Relaxed structures: R-3m PtCoO2(01-12) on I-42m Cu2CdSnTe4(101)

5 cells of PtCoO2(01-12) on 2 of Cu2CdSnTe4(101), with [01-1-1] along [010]; the film is strained by +0.9% and −1.8% in the plane and +0.4% along its normal. The learned potential PET-MAD placed the film on the substrate, for up to three pairs of terminations. DFT then relaxed up to 6 Å on each side of the interface, with the rest of the substrate held and the rest of the film rigid, and the same atoms of each slab alone.

The interface (8 Cd, 25 Co, 16 Cu, 50 O, 25 Pt, 8 Sn and 32 Te atoms), relaxed in r2SCAN+rVV10:
164
Lattice="6.2137 0 0 0 13.8254 0 0 0 46.08" pbc="T T F"
Te 2.05 0.392 6.605
Te 5.157 7.304 6.605
Cu 3.388 5.901 7.47
Cu 0.281 12.813 7.47
Cd 0.604 2.093 8.165
Cd 3.711 9.006 8.165
Te 1.414 4.843 8.473
Te 4.521 11.756 8.473
Cu 5.989 6.871 8.999
Cu 2.883 13.784 8.999
Te 4.617 1.739 9.905
Te 1.51 8.652 9.905
Sn 3.132 4.052 10.525
Sn 0.025 10.964 10.525
Te 4.64 6.31 11.126
Te 1.533 13.223 11.126
Cu 0 1.293 11.908
Cu 3.107 8.206 11.908
Te 1.566 3.177 12.685
Te 4.673 10.09 12.685
Cd 0 5.447 13.296
Cd 3.107 12.36 13.296
Te 4.673 0.805 13.907
Te 1.566 7.718 13.907
Cu 3.107 2.689 14.684
Cu 0 9.602 14.684
Te 4.648 4.585 15.483
Te 1.541 11.497 15.483
Sn 3.107 6.844 16.072
Sn 0 13.757 16.072
Te 1.541 2.19 16.66
Te 4.648 9.103 16.66
Cu 0 4.086 17.459
Cu 3.107 10.998 17.459
Te 1.566 5.97 18.236
Te 4.673 12.882 18.236
Cd 3.107 1.327 18.847
Cd 0 8.24 18.847
Te 4.673 3.598 19.458
Te 1.566 10.511 19.458
Cu 3.107 5.482 20.235
Cu 0 12.395 20.235
Te 1.541 0.465 21.034
Te 4.648 7.377 21.034
Sn 0 2.724 21.622
Sn 3.107 9.636 21.622
Te 1.541 4.983 22.21
Te 4.648 11.896 22.21
Cu 0.033 6.874 22.943
Cu 3.103 13.785 23.023
Te 4.655 1.923 23.743
Te 1.446 8.841 23.733
Cd 3.146 4.237 24.464
Cd 5.934 10.968 24.613
Te 1.436 13.174 24.915
Te 4.74 6.529 24.953
Cu 3.221 8.533 25.472
Cu 0.124 1.401 25.647
Te 1.951 2.863 26.778
Te 4.268 10.352 26.837
Sn 0.254 5.295 26.965
Te 4.266 1.075 27.139
Sn 2.455 12.561 27.462
Te 2.42 7.191 27.558
O 5.844 5.699 29.025
O 5.867 8.467 29.022
O 5.96 0.151 29.132
O 5.873 2.974 29.063
O 5.95 11.287 29.111
Co 4.782 1.542 29.537
Co 4.793 9.889 29.496
Pt 1.578 2.93 29.608
Co 4.742 4.293 29.617
Co 4.705 7.124 29.562
Pt 1.55 8.528 29.642
Pt 1.623 11.247 29.642
Pt 1.633 0.185 29.662
Pt 1.586 5.675 29.676
Co 4.865 12.628 29.656
O 3.61 0.179 30.133
O 3.559 2.913 30.098
O 3.538 5.695 30.133
O 3.554 8.527 30.099
O 3.607 11.252 30.104
O 5.241 1.58 31.434
O 5.216 4.338 31.428
O 5.219 7.101 31.404
O 5.232 9.859 31.386
O 5.238 12.627 31.473
Co 4.055 2.944 31.936
Co 4.046 5.721 31.94
Co 4.056 8.492 31.921
Pt 0.946 9.861 31.936
Co 4.066 11.238 31.934
Co 4.071 0.194 31.95
Pt 0.951 1.58 31.966
Pt 0.939 4.334 31.953
Pt 0.926 7.106 31.978
Pt 0.952 12.623 31.999
O 2.892 1.57 32.475
O 2.876 4.333 32.475
O 2.875 7.108 32.477
O 2.886 9.866 32.467
O 2.892 12.627 32.483
O 4.554 0.191 33.784
O 4.553 2.956 33.771
O 4.553 5.721 33.773
O 4.554 8.484 33.765
O 4.554 11.246 33.775
Pt 0.274 0.19 34.301
Co 3.382 1.572 34.302
Pt 0.274 2.955 34.301
Co 3.382 4.337 34.302
Pt 0.274 5.72 34.301
Co 3.382 7.102 34.302
Pt 0.274 8.485 34.301
Co 3.382 9.867 34.302
Pt 0.274 11.25 34.301
Co 3.382 12.632 34.302
O 2.216 0.189 34.83
O 2.216 2.954 34.83
O 2.216 5.719 34.83
O 2.216 8.485 34.83
O 2.216 11.25 34.83
O 3.881 1.571 36.118
O 3.881 4.336 36.118
O 3.881 7.101 36.118
O 3.881 9.866 36.118
O 3.881 12.631 36.118
Pt 5.822 1.571 36.615
Pt 5.822 4.336 36.615
Pt 5.822 7.101 36.615
Pt 5.822 9.866 36.615
Pt 5.822 12.631 36.615
Co 2.722 0.188 36.662
Co 2.722 2.953 36.662
Co 2.722 5.718 36.662
Co 2.722 8.483 36.662
Co 2.722 11.248 36.662
O 1.554 1.57 37.165
O 1.554 4.335 37.165
O 1.554 7.1 37.165
O 1.554 9.866 37.165
O 1.554 12.631 37.165
O 3.197 0.186 38.516
O 3.197 2.951 38.516
O 3.197 5.716 38.516
O 3.197 8.481 38.516
O 3.197 11.246 38.516
Pt 5.172 0.191 38.932
Pt 5.172 2.956 38.932
Pt 5.172 5.721 38.932
Pt 5.172 8.486 38.932
Pt 5.172 11.251 38.932
Co 1.939 1.567 38.972
Co 1.939 4.333 38.972
Co 1.939 7.098 38.972
Co 1.939 9.863 38.972
Co 1.939 12.628 38.972
O 0.844 0.185 39.484
O 0.844 2.95 39.484
O 0.844 5.715 39.484
O 0.844 8.48 39.484
O 0.844 11.245 39.484

The strained slab of R-3m PtCoO2(01-12) alone (25 Co, 50 O and 25 Pt atoms), relaxed in r2SCAN+rVV10:
100
Lattice="6.2137 0 0 0 13.8254 0 0 0 24" pbc="T T F"
O 5.941 0.198 6.809
O 5.941 2.962 6.809
O 5.941 5.728 6.809
O 5.941 8.493 6.809
O 5.941 11.258 6.809
Co 4.852 1.58 7.324
Co 4.852 4.345 7.324
Co 4.852 7.11 7.324
Co 4.852 9.875 7.324
Co 4.852 12.64 7.324
Pt 1.615 0.198 7.363
Pt 1.616 2.963 7.363
Pt 1.615 5.728 7.363
Pt 1.615 8.493 7.363
Pt 1.616 11.258 7.363
O 3.599 0.197 7.795
O 3.599 2.962 7.795
O 3.599 5.728 7.795
O 3.599 8.493 7.795
O 3.599 11.258 7.795
O 5.242 1.58 9.141
O 5.242 4.345 9.141
O 5.242 7.11 9.141
O 5.242 9.875 9.141
O 5.242 12.64 9.141
Co 4.064 0.198 9.632
Co 4.064 2.963 9.632
Co 4.064 5.728 9.632
Co 4.064 8.493 9.632
Co 4.064 11.258 9.632
Pt 0.958 1.58 9.671
Pt 0.958 4.345 9.671
Pt 0.958 7.11 9.671
Pt 0.958 9.875 9.671
Pt 0.958 12.64 9.672
O 2.891 1.58 10.175
O 2.891 4.345 10.175
O 2.891 7.11 10.175
O 2.891 9.875 10.175
O 2.891 12.64 10.175
O 4.562 0.197 11.476
O 4.562 2.962 11.476
O 4.562 5.727 11.476
O 4.562 8.492 11.476
O 4.562 11.257 11.476
Pt 0.283 0.197 12
Co 3.391 1.579 12.001
Pt 0.283 2.962 12
Co 3.391 4.345 12.001
Pt 0.283 5.727 12
Co 3.391 7.11 12.001
Pt 0.283 8.492 12
Co 3.391 9.875 12.001
Pt 0.283 11.258 12
Co 3.391 12.64 12.001
O 2.225 0.197 12.528
O 2.225 2.962 12.528
O 2.225 5.727 12.528
O 2.225 8.492 12.528
O 2.225 11.257 12.528
O 3.891 1.578 13.816
O 3.891 4.343 13.816
O 3.891 7.109 13.816
O 3.891 9.874 13.816
O 3.891 12.639 13.816
Pt 5.832 1.578 14.313
Pt 5.832 4.343 14.313
Pt 5.832 7.108 14.313
Pt 5.832 9.873 14.313
Pt 5.832 12.639 14.313
Co 2.731 0.195 14.361
Co 2.731 2.96 14.361
Co 2.731 5.725 14.361
Co 2.731 8.49 14.361
Co 2.731 11.255 14.361
O 1.564 1.578 14.863
O 1.564 4.343 14.863
O 1.564 7.108 14.863
O 1.564 9.873 14.863
O 1.564 12.638 14.863
O 3.206 0.194 16.215
O 3.206 2.959 16.215
O 3.206 5.724 16.215
O 3.206 8.489 16.215
O 3.206 11.254 16.215
Pt 5.181 0.198 16.63
Pt 5.181 2.963 16.63
Pt 5.181 5.728 16.63
Pt 5.181 8.493 16.63
Pt 5.181 11.258 16.63
Co 1.949 1.575 16.671
Co 1.949 4.34 16.671
Co 1.949 7.105 16.671
Co 1.949 9.87 16.671
Co 1.949 12.635 16.671
O 0.854 0.192 17.183
O 0.854 2.957 17.183
O 0.854 5.722 17.183
O 0.854 8.487 17.183
O 0.854 11.252 17.183

The interface (8 Cd, 25 Co, 16 Cu, 50 O, 25 Pt, 8 Sn and 32 Te atoms), relaxed in r2SCAN+rVV10:
164
Lattice="6.2137 0 0 0 13.8254 0 0 0 46.08" pbc="T T F"
Te 4.474 1.602 6.703
Te 1.367 8.514 6.703
Te 4.822 6.287 7.528
Te 1.716 13.2 7.528
Sn 3.51 3.855 7.768
Sn 0.403 10.768 7.768
Cu 0.067 1.114 8.525
Cu 3.174 8.027 8.525
Te 1.432 3.14 9.432
Te 4.539 10.053 9.432
Cd 6.15 5.512 9.933
Cd 3.043 12.424 9.933
Te 4.716 0.783 10.572
Te 1.609 7.695 10.572
Cu 3.117 2.671 11.346
Cu 0.01 9.583 11.346
Te 4.648 4.585 12.17
Te 1.541 11.497 12.17
Sn 3.107 6.844 12.758
Sn 0 13.757 12.758
Te 1.541 2.19 13.346
Te 4.648 9.103 13.346
Cu 0 4.086 14.146
Cu 3.107 10.998 14.146
Te 1.566 5.97 14.923
Te 4.673 12.882 14.923
Cd 3.107 1.327 15.533
Cd 0 8.24 15.533
Te 4.673 3.598 16.144
Te 1.566 10.511 16.144
Cu 3.107 5.482 16.921
Cu 0 12.395 16.921
Te 1.541 0.465 17.72
Te 4.648 7.377 17.72
Sn 0 2.724 18.309
Sn 3.107 9.636 18.309
Te 1.541 4.983 18.897
Te 4.648 11.896 18.897
Cu 0 6.878 19.696
Cu 3.107 13.791 19.696
Te 4.673 1.85 20.473
Te 1.566 8.762 20.473
Cd 3.107 4.12 21.084
Cd 0 11.033 21.084
Te 4.673 6.391 21.695
Te 1.566 13.303 21.695
Cu 0 1.362 22.472
Cu 3.107 8.275 22.472
Te 1.504 3.276 23.228
Te 4.622 10.203 23.24
Sn 6.194 5.527 23.889
Sn 3.109 12.485 23.868
Te 4.705 0.846 24.509
Te 1.601 7.792 24.47
Cu 0.208 9.889 24.971
Cu 3.092 2.751 25.159
Te 4.445 4.785 25.965
Te 1.623 11.691 26.058
Cd 3.336 7.333 26.674
Te 1.506 2.09 27.059
Cu 3.5 10.355 27.079
Cd 5.396 0.353 27.206
Te 5.641 8.925 27.325
Cu 5.649 3.337 27.574
O 2.977 7.424 28.946
O 3.017 4.709 28.956
O 3.004 10.221 29.017
O 3.047 12.988 28.964
O 3.156 1.927 29.12
Co 1.969 0.576 29.476
Co 1.938 3.274 29.451
Co 1.894 6.029 29.526
Co 1.859 8.834 29.507
Co 1.925 11.643 29.508
Pt 4.952 12.986 29.52
Pt 5.018 1.923 29.632
Pt 4.918 4.695 29.553
Pt 4.92 7.413 29.552
Pt 4.938 10.265 29.577
O 0.692 4.658 30.01
O 0.671 7.43 30.03
O 0.695 10.252 30.031
O 0.721 13.017 29.988
O 0.769 1.919 30.056
O 2.385 0.525 31.346
O 2.381 3.331 31.345
O 2.35 6.077 31.337
O 2.352 8.834 31.338
O 2.361 11.606 31.326
Co 1.189 4.683 31.848
Co 1.196 12.994 31.839
Pt 4.306 0.527 31.895
Co 1.224 1.927 31.858
Pt 4.301 3.318 31.899
Pt 4.287 6.083 31.867
Co 1.177 7.454 31.852
Pt 4.279 8.841 31.888
Co 1.188 10.226 31.851
Pt 4.3 11.604 31.856
O 0.035 0.545 32.392
O 0.033 3.304 32.395
O 0.008 6.072 32.389
O 0.01 8.843 32.392
O 0.018 11.609 32.385
O 1.693 1.927 33.699
O 1.689 4.694 33.687
O 1.688 7.457 33.686
O 1.69 10.222 33.686
O 1.69 12.985 33.684
Co 0.518 0.544 34.218
Pt 3.624 1.927 34.216
Co 0.518 3.309 34.218
Pt 3.624 4.692 34.216
Co 0.518 6.074 34.218
Pt 3.624 7.457 34.216
Co 0.518 8.84 34.218
Pt 3.624 10.223 34.216
Co 0.518 11.605 34.218
Pt 3.624 12.988 34.216
O 5.566 1.927 34.745
O 5.566 4.692 34.745
O 5.566 7.457 34.745
O 5.566 10.222 34.745
O 5.566 12.987 34.745
O 1.018 0.543 36.033
O 1.018 3.308 36.033
O 1.018 6.074 36.033
O 1.018 8.839 36.033
O 1.018 11.604 36.033
Pt 2.959 0.543 36.53
Pt 2.959 3.308 36.53
Pt 2.959 6.073 36.53
Pt 2.959 8.838 36.53
Pt 2.959 11.604 36.53
Co 6.072 1.925 36.577
Co 6.072 4.69 36.577
Co 6.072 7.455 36.577
Co 6.072 10.22 36.577
Co 6.072 12.985 36.577
O 4.904 0.543 37.08
O 4.904 3.308 37.08
O 4.904 6.073 37.08
O 4.904 8.838 37.08
O 4.904 11.603 37.08
O 0.333 1.923 38.431
O 0.333 4.689 38.431
O 0.333 7.454 38.431
O 0.333 10.219 38.431
O 0.333 12.984 38.431
Pt 2.308 1.928 38.847
Pt 2.308 4.693 38.847
Pt 2.308 7.458 38.847
Pt 2.308 10.223 38.847
Pt 2.308 12.989 38.847
Co 5.289 0.54 38.888
Co 5.289 3.305 38.888
Co 5.289 6.07 38.888
Co 5.289 8.835 38.888
Co 5.289 11.6 38.888
O 4.194 1.922 39.4
O 4.194 4.687 39.4
O 4.194 7.452 39.4
O 4.194 10.217 39.4
O 4.194 12.982 39.4
